Relaxed structures from a DFT study of F on C's site at the C core of the basal 30° Shockley partial in SiC (P63mc)

They can include metastable forms and reference structures, such as a clean host or a free molecule. Learned potentials proposed many of the starting structures, and made any amorphous part.

The defect in the dipole's cell (C447FSi448, charge +2, net moment 1 μB), relaxed in r2SCAN:
896
Lattice="19.1785 -20.1684 -0.681 18.2296 20.1684 0.7312 0 0 12.3107" pbc="T T T"
Si 20.819 -2.199 0.129
C 15.364 -0.334 0.062
Si 11.948 0.332 0.072
C 17.271 -17.957 0.194
Si 20.833 -17.331 0.199
C 20.896 -5.353 0.239
Si 19.108 -4.73 0.225
C 19.049 -2.834 0.152
C 24.431 -2.8 0.183
Si 15.491 -2.224 0.181
Si 26.209 -2.136 0.196
C 15.553 -15.434 0.286
C 20.889 -15.443 0.252
Si 19.112 -14.809 0.261
C 19.142 -12.914 0.291
C 24.501 -12.925 0.316
Si 15.586 -12.29 0.324
Si 20.925 -12.289 0.292
C 15.593 -10.403 0.323
C 20.932 -10.398 0.302
Si 17.37 -9.774 0.301
Si 22.714 -9.761 0.324
C 17.361 -7.879 0.282
C 22.706 -7.86 0.317
Si 15.585 -7.265 0.297
Si 20.919 -7.244 0.282
C 15.559 -5.375 0.267
Si 13.786 -4.762 0.308
Si 24.474 -4.695 0.277
C 13.727 -2.863 0.262
C 13.806 -12.903 0.364
C 10.257 -10.388 0.427
C 26.288 -10.402 0.385
Si 12.037 -9.778 0.374
C 12.032 -7.885 0.355
Si 10.254 -7.291 0.416
Si 26.284 -7.209 0.392
C 10.25 -5.374 0.426
C 26.28 -5.299 0.358
Si 10.238 -2.735 0.441
F 10.221 -0.355 0.436
Si 28.07 -9.764 0.452
C 28.066 -7.855 0.478
Si 8.441 -4.828 0.509
Si 29.895 -4.697 0.544
C 31.673 -5.35 0.598
C 8.462 -2.911 0.566
C 29.94 -2.801 0.604
C 3.227 -2.843 0.671
Si 5 -2.222 0.658
Si 31.753 -2.191 0.691
Si 8.492 0.332 0.749
C 5.099 -0.326 0.752
C 31.88 -0.297 0.839
Si 3.33 0.314 0.779
Si 35.42 0.321 0.841
Si 30.142 0.344 0.911
C 3.431 2.202 0.879
C 8.843 2.122 1.009
C 30.202 2.243 1.026
Si 7.021 2.814 0.951
Si 33.739 2.845 0.963
C 7.089 4.692 1.002
Si 5.295 5.346 0.969
Si 7.11 7.866 1.043
Si 28.479 2.97 1.142
Si 10.695 5.304 1.127
Si 32.017 5.373 1.07
C 10.688 7.211 1.126
C 28.49 4.828 1.163
Si 26.71 5.419 1.24
C 26.708 7.299 1.232
Si 12.472 7.857 1.206
Si 28.488 7.901 1.172
C 12.464 9.754 1.216
Si 24.924 10.394 1.228
C 24.928 12.28 1.225
Si 12.472 12.925 1.249
C 24.996 2.253 1.314
C 12.492 4.682 1.254
C 23.181 4.753 1.32
Si 16.079 5.352 1.324
Si 21.404 5.372 1.34
C 16.051 7.245 1.281
C 21.383 7.265 1.308
Si 17.828 7.877 1.303
Si 23.153 7.895 1.284
C 17.817 9.765 1.293
C 23.148 9.776 1.267
Si 14.248 10.392 1.262
Si 19.595 10.398 1.293
C 14.253 12.291 1.283
C 19.603 12.293 1.302
Si 17.825 12.915 1.31
Si 23.154 12.905 1.272
C 17.853 14.805 1.342
C 23.175 14.794 1.304
Si 16.08 15.439 1.341
Si 21.406 15.43 1.341
Si 25.073 0.353 1.435
C 14.331 2.186 1.417
C 19.701 2.215 1.423
Si 12.524 2.801 1.369
Si 17.917 2.838 1.421
Si 23.223 2.864 1.369
C 17.863 4.725 1.354
C 16.134 17.334 1.403
Si 17.921 17.964 1.421
C 23.34 -0.297 1.522
Si 19.804 0.321 1.526
C 18.006 19.859 1.5
C 18.047 -0.323 1.56
Si 14.467 0.298 1.593
C 19.933 -17.959 1.724
Si 18.165 -17.329 1.741
C 16.388 -2.847 1.721
C 21.728 -2.822 1.69
Si 18.151 -2.211 1.677
Si 23.502 -2.181 1.686
C 12.649 -0.364 1.672
C 18.216 -15.439 1.795
Si 16.446 -14.806 1.825
Si 21.787 -14.811 1.801
C 21.818 -12.914 1.83
Si 18.252 -12.291 1.835
C 18.26 -10.402 1.839
Si 20.039 -9.768 1.838
C 14.699 -7.886 1.845
C 20.03 -7.872 1.823
Si 18.25 -7.255 1.814
C 18.225 -5.365 1.776
C 23.581 -5.334 1.818
Si 16.445 -4.743 1.788
Si 21.783 -4.718 1.772
C 27.206 -2.72 1.815
Si 12.848 -2.25 1.802
C 16.472 -12.913 1.854
Si 12.924 -12.279 1.913
Si 23.604 -12.289 1.853
C 12.928 -10.397 1.905
C 23.61 -10.395 1.869
Si 14.706 -9.779 1.866
Si 25.393 -9.757 1.915
C 25.387 -7.847 1.92
Si 12.923 -7.286 1.886
Si 23.598 -7.229 1.86
C 12.909 -5.395 1.868
Si 27.191 -4.653 1.903
Si 9.364 -9.78 1.973
C 9.362 -7.893 1.96
Si 7.582 -7.291 2.028
Si 28.965 -7.221 2.035
Si 11.143 -4.822 1.991
C 11.097 -2.884 2.004
C 7.589 -5.407 2.059
C 28.975 -5.317 2.052
Si 5.823 -4.757 2.116
Si 29.052 -2.159 2.145
Si 32.58 -4.721 2.161
C 5.868 -2.859 2.177
C 32.633 -2.824 2.229
Si 7.635 -2.266 2.16
Si 2.346 -2.208 2.222
Si 34.431 -2.2 2.269
C 7.779 -0.369 2.264
C 2.428 -0.313 2.297
Si 0.667 0.32 2.319
Si 5.976 0.3 2.315
Si 27.635 0.55 2.347
C 34.522 -0.306 2.368
Si 32.762 0.329 2.404
Si 4.33 2.83 2.44
C 29.274 -0.293 2.456
C 6.117 2.18 2.458
C 32.846 2.22 2.497
C 4.392 4.717 2.492
Si 9.783 2.745 2.649
Si 31.092 2.86 2.567
C 9.79 4.648 2.631
C 31.125 4.751 2.615
Si 7.997 5.319 2.568
C 8.007 7.224 2.588
C 27.619 2.369 2.705
Si 29.37 5.416 2.694
C 29.377 7.296 2.703
Si 9.791 7.855 2.655
C 9.787 9.756 2.68
Si 11.569 10.396 2.746
Si 25.851 2.917 2.824
C 25.826 4.791 2.797
Si 13.398 5.335 2.799
Si 24.054 5.396 2.844
C 13.374 7.231 2.758
C 18.72 7.255 2.848
C 24.042 7.282 2.82
Si 15.155 7.869 2.809
Si 20.493 7.884 2.845
Si 25.817 7.9 2.777
C 15.143 9.759 2.806
C 20.485 9.77 2.83
C 25.815 9.779 2.759
Si 16.925 10.395 2.829
Si 22.26 10.4 2.81
C 11.569 12.301 2.773
C 16.931 12.291 2.844
C 22.267 12.291 2.813
Si 15.152 12.917 2.832
Si 20.492 12.913 2.841
C 11.603 2.133 2.895
C 22.354 2.23 2.927
Si 15.243 2.828 2.947
Si 20.577 2.848 2.948
C 15.189 4.713 2.862
C 20.526 4.736 2.89
Si 18.747 5.362 2.886
C 15.178 14.808 2.864
C 20.517 14.802 2.874
Si 18.746 15.436 2.891
C 18.798 17.33 2.949
C 26.052 -0.247 2.988
Si 22.445 0.335 3.041
C 17.035 2.205 2.969
C 15.402 -0.338 3.117
C 20.696 -0.312 3.084
Si 17.155 0.312 3.079
C 19.048 -2.834 3.23
Si 20.816 -2.199 3.207
C 17.271 -17.956 3.271
Si 20.83 -17.33 3.277
C 20.887 -15.441 3.33
Si 19.111 -14.808 3.339
C 15.568 -5.38 3.343
C 20.896 -5.353 3.318
Si 19.108 -4.73 3.303
C 13.748 -2.872 3.324
C 24.446 -2.786 3.259
Si 15.502 -2.227 3.251
Si 26.236 -2.117 3.279
Si 11.786 0.258 3.292
C 15.553 -15.434 3.363
C 13.807 -12.904 3.441
C 19.141 -12.913 3.369
C 24.499 -12.921 3.394
Si 15.586 -12.292 3.401
Si 20.924 -12.288 3.37
C 15.594 -10.406 3.399
C 20.932 -10.398 3.38
Si 17.372 -9.775 3.379
Si 22.713 -9.761 3.402
C 12.034 -7.898 3.433
C 17.364 -7.881 3.359
C 22.705 -7.862 3.395
Si 15.589 -7.269 3.375
Si 20.919 -7.244 3.361
C 26.282 -5.298 3.434
Si 13.797 -4.769 3.386
Si 24.479 -4.689 3.354
C 10.256 -10.39 3.504
C 26.288 -10.402 3.463
Si 12.038 -9.784 3.452
Si 28.07 -9.764 3.529
Si 10.252 -7.309 3.494
Si 26.285 -7.209 3.469
C 10.243 -5.434 3.506
C 28.067 -7.854 3.555
Si 8.472 -4.803 3.598
Si 29.893 -4.699 3.627
Si 10.22 -2.327 3.626
C 31.672 -5.35 3.676
C 8.472 -2.923 3.66
C 3.216 -2.845 3.746
C 29.936 -2.803 3.694
Si 4.986 -2.224 3.737
Si 31.748 -2.187 3.776
C 5.068 -0.327 3.818
Si 3.314 0.316 3.849
C 31.861 -0.293 3.935
Si 8.587 0.273 3.891
Si 35.422 0.322 3.918
Si 30.102 0.352 4.006
C 3.424 2.204 3.957
Si 7.028 2.813 4.038
Si 33.739 2.846 4.04
Si 5.295 5.35 4.048
C 8.808 2.141 4.1
C 30.205 2.241 4.11
C 7.08 4.698 4.081
Si 32.018 5.373 4.147
Si 7.109 7.866 4.121
C 10.214 -0.511 4.156
Si 28.474 2.926 4.229
C 28.486 4.803 4.245
Si 10.702 5.306 4.203
C 10.69 7.214 4.202
C 12.503 4.69 4.326
Si 26.712 5.413 4.318
C 26.709 7.294 4.309
Si 12.473 7.858 4.282
Si 28.486 7.902 4.25
C 12.465 9.755 4.293
C 23.148 9.776 4.344
Si 14.249 10.392 4.339
Si 24.924 10.393 4.307
C 24.927 12.279 4.304
Si 12.472 12.925 4.327
Si 23.153 12.903 4.35
C 24.996 2.262 4.389
Si 12.545 2.804 4.424
Si 23.223 2.865 4.445
C 17.864 4.725 4.432
C 23.18 4.754 4.398
Si 16.079 5.352 4.401
Si 21.404 5.372 4.418
C 16.051 7.246 4.359
C 21.382 7.264 4.386
Si 17.828 7.877 4.381
Si 23.152 7.894 4.361
C 17.817 9.765 4.37
Si 19.595 10.398 4.371
C 14.253 12.292 4.361
C 19.603 12.292 4.38
Si 17.826 12.915 4.388
C 17.853 14.805 4.42
C 23.171 14.79 4.381
Si 16.08 15.439 4.419
Si 21.403 15.429 4.419
Si 25.111 0.37 4.496
C 14.358 2.191 4.487
C 19.703 2.215 4.502
Si 17.919 2.838 4.499
C 16.134 17.334 4.48
Si 17.921 17.964 4.499
C 18.045 -0.321 4.642
C 23.359 -0.288 4.584
Si 14.545 0.299 4.648
Si 19.801 0.32 4.607
C 18.006 19.859 4.578
C 12.852 -0.372 4.721
C 19.933 -17.959 4.803
Si 18.165 -17.329 4.82
Si 21.785 -4.716 4.849
C 16.389 -2.846 4.8
C 21.731 -2.819 4.766
Si 18.15 -2.21 4.756
Si 23.505 -2.173 4.759
C 18.216 -15.439 4.873
Si 16.445 -14.807 4.903
Si 21.786 -14.808 4.879
C 16.471 -12.913 4.933
C 21.817 -12.912 4.908
Si 18.251 -12.291 4.913
Si 23.604 -12.29 4.931
C 18.26 -10.402 4.917
C 23.61 -10.395 4.948
Si 14.71 -9.783 4.944
Si 20.039 -9.768 4.916
C 14.708 -7.897 4.922
C 20.031 -7.872 4.901
Si 18.25 -7.255 4.893
Si 23.598 -7.229 4.937
C 12.931 -5.425 4.941
C 18.226 -5.365 4.854
C 23.582 -5.334 4.892
Si 16.446 -4.743 4.866
C 27.197 -2.73 4.896
Si 12.88 -2.268 4.872
Si 12.925 -12.279 4.991
C 12.93 -10.399 4.984
Si 25.393 -9.756 4.992
C 9.361 -7.901 5.042
C 25.388 -7.846 4.998
Si 12.935 -7.297 4.96
Si 11.16 -4.852 5.025
Si 27.188 -4.656 4.982
C 11.172 -3.019 5.021
Si 9.363 -9.782 5.054
Si 7.585 -7.287 5.106
Si 28.965 -7.223 5.113
C 7.588 -5.409 5.132
C 28.973 -5.321 5.13
Si 5.823 -4.76 5.191
Si 32.582 -4.722 5.238
Si 7.595 -2.253 5.22
Si 29.022 -2.147 5.224
C 5.842 -2.87 5.253
C 32.638 -2.827 5.305
Si 2.346 -2.209 5.302
Si 34.434 -2.201 5.346
C 7.612 -0.359 5.325
C 2.432 -0.313 5.381
C 34.53 -0.306 5.444
Si 0.668 0.319 5.4
Si 5.922 0.307 5.389
C 29.162 -0.262 5.517
Si 32.774 0.331 5.473
C 6.099 2.189 5.535
Si 4.327 2.837 5.518
C 32.85 2.221 5.575
Si 31.096 2.862 5.641
C 4.387 4.722 5.57
Si 8.002 5.318 5.641
Si 9.803 2.748 5.697
C 9.798 4.655 5.706
C 31.127 4.752 5.692
C 8.008 7.224 5.665
Si 9.792 7.856 5.732
C 27.59 2.373 5.778
Si 29.371 5.418 5.764
C 13.374 7.233 5.837
C 29.377 7.297 5.778
C 9.787 9.757 5.758
C 25.814 9.776 5.837
Si 11.569 10.396 5.824
C 10.252 -0.521 5.913
C 11.643 2.155 5.946
Si 25.836 2.928 5.899
C 15.191 4.715 5.942
C 25.821 4.798 5.877
Si 13.399 5.337 5.875
Si 24.05 5.398 5.921
C 18.72 7.255 5.926
C 24.04 7.283 5.898
Si 15.155 7.87 5.887
Si 20.493 7.883 5.923
Si 25.816 7.899 5.854
C 15.144 9.76 5.884
C 20.485 9.77 5.908
Si 16.925 10.395 5.907
Si 22.26 10.399 5.889
C 11.569 12.301 5.851
C 16.932 12.291 5.922
C 22.267 12.29 5.892
Si 15.152 12.916 5.91
Si 20.492 12.913 5.92
C 15.18 14.807 5.942
C 25.946 -0.284 6.045
C 17.038 2.207 6.05
C 22.357 2.23 6.005
Si 15.246 2.83 6.021
Si 20.578 2.847 6.027
C 20.526 4.735 5.969
Si 18.746 5.361 5.965
C 20.516 14.802 5.953
Si 18.746 15.436 5.97
C 18.797 17.331 6.029
Si 22.456 0.335 6.112
Si 27.589 0.553 6.141
C 15.415 -0.332 6.216
C 20.702 -0.311 6.162
Si 11.884 0.268 6.171
Si 17.159 0.313 6.172
C 19.049 -2.833 6.31
C 24.43 -2.799 6.338
Si 15.504 -2.221 6.335
Si 20.818 -2.199 6.285
C 17.271 -17.957 6.351
Si 20.831 -17.33 6.356
C 15.553 -15.435 6.442
C 20.887 -15.441 6.408
Si 19.111 -14.808 6.417
C 19.141 -12.913 6.447
Si 20.924 -12.288 6.448
C 17.365 -7.881 6.438
Si 20.92 -7.244 6.438
C 15.569 -5.379 6.422
C 20.897 -5.353 6.396
Si 19.108 -4.729 6.381
Si 24.473 -4.695 6.432
C 13.756 -2.871 6.413
Si 26.208 -2.136 6.351
C 13.806 -12.904 6.52
C 24.502 -12.925 6.471
Si 15.586 -12.292 6.481
C 15.594 -10.406 6.48
C 20.932 -10.397 6.459
C 26.288 -10.402 6.541
Si 12.038 -9.783 6.53
Si 17.371 -9.775 6.457
Si 22.714 -9.761 6.48
C 12.034 -7.898 6.51
C 22.706 -7.86 6.473
Si 15.589 -7.268 6.451
Si 26.284 -7.209 6.548
C 26.28 -5.298 6.514
Si 13.795 -4.766 6.458
Si 10.257 -2.332 6.492
C 10.257 -10.393 6.584
Si 28.07 -9.764 6.607
C 28.066 -7.855 6.633
Si 10.253 -7.302 6.57
C 10.248 -5.43 6.572
Si 8.48 -4.793 6.656
Si 29.895 -4.697 6.7
C 8.491 -2.91 6.701
C 31.673 -5.35 6.753
C 3.217 -2.845 6.828
C 29.94 -2.801 6.76
Si 4.988 -2.222 6.814
Si 31.753 -2.191 6.847
Si 8.671 0.246 6.771
C 5.065 -0.327 6.916
Si 3.316 0.316 6.941
C 31.881 -0.297 6.994
Si 35.421 0.321 6.998
C 3.425 2.204 7.036
Si 30.142 0.344 7.066
Si 7.049 2.793 7.1
Si 33.739 2.845 7.119
Si 5.301 5.343 7.123
C 8.852 2.113 7.154
C 30.202 2.243 7.181
C 7.091 4.686 7.155
Si 32.017 5.372 7.226
Si 7.11 7.866 7.197
Si 28.48 2.97 7.297
C 28.49 4.827 7.319
Si 10.701 5.308 7.277
C 10.69 7.215 7.28
Si 28.487 7.899 7.328
C 12.501 4.694 7.405
Si 26.709 5.418 7.396
C 16.051 7.246 7.438
C 26.708 7.297 7.387
Si 12.473 7.858 7.361
Si 23.152 7.894 7.44
C 12.465 9.755 7.372
C 17.817 9.765 7.448
C 23.148 9.776 7.422
Si 14.249 10.392 7.417
Si 19.595 10.398 7.449
Si 24.924 10.393 7.384
C 14.253 12.291 7.439
C 24.927 12.278 7.381
Si 12.472 12.925 7.404
Si 23.154 12.904 7.428
C 24.996 2.253 7.47
Si 12.542 2.809 7.486
Si 23.222 2.864 7.526
C 17.863 4.726 7.512
C 23.18 4.753 7.476
Si 16.078 5.353 7.48
Si 21.404 5.372 7.496
C 21.382 7.264 7.464
Si 17.828 7.877 7.459
C 19.603 12.292 7.458
Si 17.826 12.915 7.466
C 17.853 14.805 7.499
C 23.172 14.789 7.461
Si 16.08 15.439 7.497
Si 21.405 15.429 7.497
Si 25.072 0.353 7.591
C 14.35 2.193 7.564
C 19.703 2.215 7.581
Si 17.919 2.838 7.578
C 16.134 17.334 7.56
Si 17.921 17.964 7.579
C 18.05 -0.321 7.727
C 23.339 -0.297 7.679
Si 14.489 0.303 7.715
Si 19.805 0.321 7.688
C 18.006 19.859 7.66
C 21.728 -2.822 7.847
Si 18.151 -2.21 7.837
Si 23.501 -2.181 7.842
C 12.734 -0.355 7.774
C 19.934 -17.96 7.881
Si 18.166 -17.329 7.898
C 18.225 -5.364 7.933
Si 16.446 -4.741 7.943
Si 21.783 -4.717 7.928
C 16.389 -2.845 7.883
Si 12.847 -2.243 7.934
C 18.216 -15.44 7.951
Si 16.446 -14.806 7.981
Si 21.79 -14.812 7.955
C 16.472 -12.913 8.011
C 21.819 -12.915 7.985
Si 18.252 -12.291 7.991
Si 23.605 -12.291 8.007
C 18.26 -10.402 7.996
C 23.61 -10.396 8.025
Si 14.706 -9.777 8.021
Si 20.039 -9.768 7.994
C 14.699 -7.886 8
C 20.031 -7.871 7.979
Si 12.923 -7.279 8.034
Si 18.25 -7.254 7.97
Si 23.598 -7.229 8.016
C 12.907 -5.393 8.015
C 23.581 -5.334 7.974
C 27.206 -2.72 7.97
Si 12.924 -12.279 8.07
C 12.928 -10.398 8.062
Si 9.363 -9.78 8.131
Si 25.393 -9.757 8.07
C 9.362 -7.898 8.119
C 25.387 -7.847 8.076
Si 11.134 -4.789 8.074
Si 27.191 -4.653 8.059
C 11.103 -2.892 8.067
Si 7.587 -7.284 8.179
Si 28.965 -7.221 8.19
C 7.596 -5.403 8.203
C 28.975 -5.317 8.207
Si 5.832 -4.755 8.263
Si 32.58 -4.721 8.317
C 5.871 -2.86 8.324
Si 7.647 -2.26 8.271
Si 29.052 -2.159 8.3
C 32.633 -2.825 8.385
Si 2.348 -2.209 8.38
Si 34.431 -2.201 8.425
C 7.789 -0.367 8.358
Si 6.009 0.296 8.439
C 2.431 -0.314 8.465
C 34.522 -0.306 8.525
Si 0.67 0.319 8.481
Si 27.635 0.55 8.503
C 29.274 -0.293 8.611
Si 32.762 0.329 8.56
C 6.126 2.178 8.607
Si 4.34 2.826 8.59
C 4.395 4.715 8.646
C 32.846 2.22 8.653
Si 31.092 2.86 8.722
Si 8 5.317 8.715
C 8.008 7.223 8.742
Si 9.792 2.743 8.763
C 9.793 4.651 8.781
C 31.125 4.75 8.771
Si 9.791 7.855 8.809
C 9.787 9.756 8.836
C 27.619 2.369 8.86
Si 29.37 5.416 8.85
C 13.373 7.231 8.917
C 29.377 7.296 8.86
Si 25.817 7.9 8.932
C 25.815 9.777 8.915
Si 11.569 10.396 8.901
C 11.569 12.301 8.928
C 11.627 2.165 9.019
Si 25.851 2.917 8.979
C 15.187 4.713 9.021
C 20.525 4.736 9.047
C 25.826 4.791 8.953
Si 13.396 5.334 8.952
Si 18.746 5.362 9.043
Si 24.054 5.395 8.999
C 18.719 7.255 9.004
C 24.042 7.282 8.976
Si 15.154 7.869 8.965
Si 20.493 7.884 9.001
C 15.143 9.759 8.962
C 20.485 9.77 8.986
Si 16.925 10.395 8.985
Si 22.26 10.4 8.966
C 16.931 12.291 9
C 22.267 12.291 8.97
Si 15.152 12.916 8.988
Si 20.493 12.913 8.998
C 15.178 14.808 9.02
C 20.517 14.802 9.031
Si 18.747 15.436 9.048
C 26.052 -0.247 9.144
C 17.031 2.205 9.128
C 22.353 2.23 9.084
Si 15.24 2.828 9.096
Si 20.576 2.848 9.105
C 18.799 17.331 9.108
C 20.695 -0.312 9.245
Si 17.142 0.312 9.243
Si 22.445 0.335 9.199
C 15.378 -0.334 9.284
Si 11.825 0.296 9.258
C 17.271 -17.957 9.427
Si 20.836 -17.333 9.431
C 19.047 -2.834 9.39
C 24.447 -2.787 9.415
Si 15.49 -2.223 9.408
Si 20.815 -2.199 9.365
Si 26.236 -2.117 9.435
C 15.553 -15.434 9.519
C 20.89 -15.444 9.485
Si 19.113 -14.81 9.494
C 19.142 -12.914 9.525
C 24.5 -12.924 9.549
Si 20.925 -12.289 9.525
C 20.932 -10.398 9.536
Si 17.37 -9.774 9.534
C 17.361 -7.878 9.515
Si 15.585 -7.264 9.528
Si 20.919 -7.244 9.516
C 15.561 -5.374 9.498
C 20.895 -5.353 9.475
Si 13.787 -4.758 9.529
Si 19.107 -4.73 9.46
Si 24.479 -4.689 9.509
C 13.728 -2.859 9.485
C 13.807 -12.903 9.598
Si 15.586 -12.29 9.557
C 15.593 -10.403 9.556
C 26.288 -10.402 9.618
Si 12.037 -9.778 9.606
Si 22.714 -9.762 9.557
C 12.033 -7.89 9.587
C 22.705 -7.862 9.55
Si 10.255 -7.292 9.639
Si 26.285 -7.209 9.624
C 10.249 -5.406 9.64
C 26.282 -5.298 9.589
Si 10.227 -2.326 9.633
C 10.246 -0.503 9.636
C 10.256 -10.387 9.662
Si 28.07 -9.764 9.684
C 28.067 -7.855 9.71
Si 8.472 -4.795 9.734
C 31.672 -5.35 9.832
Si 29.893 -4.699 9.782
C 8.48 -2.916 9.794
C 29.936 -2.803 9.85
C 3.229 -2.842 9.903
Si 5.006 -2.224 9.883
Si 31.748 -2.187 9.932
C 5.116 -0.328 9.974
Si 3.34 0.313 10.007
Si 8.647 0.283 9.962
C 31.861 -0.293 10.09
Si 35.423 0.321 10.075
C 3.435 2.2 10.11
Si 30.102 0.352 10.162
C 8.833 2.142 10.241
Si 7.04 2.809 10.177
Si 33.739 2.845 10.196
C 7.086 4.694 10.233
Si 5.298 5.346 10.2
C 30.205 2.241 10.265
Si 32.018 5.373 10.303
Si 7.109 7.865 10.274
Si 28.474 2.927 10.384
C 28.486 4.803 10.4
Si 10.697 5.304 10.353
C 10.688 7.212 10.358
Si 12.472 7.857 10.439
Si 28.487 7.903 10.406
C 12.464 9.754 10.45
C 24.996 2.262 10.544
C 12.496 4.687 10.488
Si 26.712 5.413 10.474
C 16.05 7.245 10.516
C 21.383 7.265 10.541
C 26.709 7.295 10.465
Si 17.828 7.877 10.537
Si 23.153 7.895 10.517
C 17.817 9.765 10.526
C 23.149 9.777 10.499
Si 14.248 10.392 10.495
Si 19.595 10.398 10.527
Si 24.924 10.395 10.46
C 14.253 12.291 10.516
C 19.603 12.292 10.535
C 24.928 12.281 10.456
Si 12.471 12.925 10.482
Si 17.826 12.915 10.544
Si 23.155 12.906 10.504
C 23.176 14.794 10.535
C 14.339 2.189 10.644
Si 12.534 2.804 10.559
Si 23.223 2.865 10.6
C 17.861 4.724 10.589
C 23.181 4.754 10.553
Si 16.077 5.351 10.558
Si 21.404 5.373 10.573
C 17.853 14.805 10.576
Si 16.08 15.439 10.575
Si 21.408 15.431 10.573
C 16.135 17.334 10.636
C 23.36 -0.288 10.739
Si 25.112 0.37 10.651
C 19.698 2.215 10.659
Si 17.914 2.837 10.656
Si 17.922 17.964 10.656
C 18.006 19.859 10.736
C 18.033 -0.322 10.803
Si 14.495 0.305 10.802
Si 19.796 0.32 10.765
C 21.732 -2.82 10.921
Si 18.145 -2.21 10.914
Si 23.506 -2.173 10.914
C 12.721 -0.363 10.88
C 19.937 -17.961 10.957
Si 18.167 -17.33 10.975
C 18.217 -15.44 11.028
Si 21.789 -14.811 11.033
Si 18.248 -7.254 11.048
C 18.221 -5.364 11.01
C 23.582 -5.334 11.048
Si 16.44 -4.74 11.021
Si 21.785 -4.716 11.005
C 16.377 -2.843 10.959
Si 12.863 -2.253 11.028
Si 16.446 -14.807 11.058
C 16.471 -12.912 11.088
C 21.819 -12.915 11.063
Si 12.925 -12.277 11.146
Si 18.252 -12.291 11.068
Si 23.605 -12.29 11.085
C 12.928 -10.394 11.139
C 18.26 -10.401 11.072
C 23.61 -10.395 11.103
Si 14.707 -9.778 11.099
Si 20.039 -9.768 11.071
Si 25.393 -9.757 11.147
C 14.7 -7.886 11.078
C 20.029 -7.871 11.057
Si 12.927 -7.285 11.112
Si 23.598 -7.229 11.092
C 12.916 -5.397 11.094
Si 11.15 -4.83 11.148
Si 27.188 -4.656 11.137
C 27.197 -2.731 11.052
Si 9.366 -9.774 11.209
C 9.366 -7.883 11.196
C 25.388 -7.846 11.153
C 11.118 -2.918 11.172
Si 7.583 -7.289 11.256
Si 28.964 -7.223 11.268
C 7.589 -5.407 11.28
C 28.973 -5.321 11.286
Si 5.824 -4.756 11.342
Si 32.582 -4.722 11.393
C 5.869 -2.86 11.408
Si 7.632 -2.258 11.351
Si 29.022 -2.147 11.379
C 32.638 -2.827 11.46
Si 2.354 -2.209 11.455
Si 34.433 -2.201 11.501
C 7.756 -0.359 11.496
C 2.445 -0.313 11.534
Si 5.978 0.301 11.535
C 34.529 -0.306 11.599
Si 0.675 0.318 11.554
Si 32.773 0.331 11.628
C 29.162 -0.262 11.672
C 6.119 2.183 11.687
C 32.849 2.221 11.73
Si 4.333 2.83 11.669
C 4.393 4.717 11.724
Si 9.777 2.752 11.838
Si 31.096 2.863 11.796
C 31.127 4.752 11.847
Si 7.998 5.319 11.793
C 8.008 7.223 11.82
C 27.59 2.373 11.934
C 9.793 4.649 11.863
Si 29.372 5.419 11.919
C 29.377 7.298 11.933
Si 9.791 7.855 11.888
C 9.787 9.756 11.914
C 25.821 4.798 12.032
Si 13.394 5.331 12.033
C 13.372 7.228 11.994
Si 15.154 7.868 12.043
Si 25.818 7.902 12.009
C 15.142 9.758 12.04
C 25.817 9.782 11.992
Si 11.569 10.396 11.979
Si 22.26 10.4 12.043
C 11.569 12.3 12.006
C 22.268 12.292 12.046
C 11.607 2.137 12.112
Si 25.837 2.928 12.054
C 15.185 4.711 12.1
C 20.527 4.735 12.123
Si 18.747 5.362 12.119
Si 24.051 5.4 12.077
C 18.72 7.255 12.081
C 24.042 7.285 12.053
Si 20.494 7.884 12.078
C 20.485 9.771 12.063
Si 16.925 10.395 12.062
C 16.931 12.291 12.077
Si 15.152 12.916 12.065
Si 20.493 12.914 12.075
C 15.179 14.807 12.097
C 20.519 14.803 12.107
Si 18.748 15.436 12.124
C 25.946 -0.284 12.2
C 17.025 2.204 12.207
C 22.357 2.23 12.16
Si 15.233 2.827 12.18
Si 20.578 2.847 12.182
C 18.802 17.332 12.184
C 20.703 -0.312 12.315
Si 17.136 0.312 12.326
Si 22.457 0.335 12.266
Si 27.589 0.554 12.296
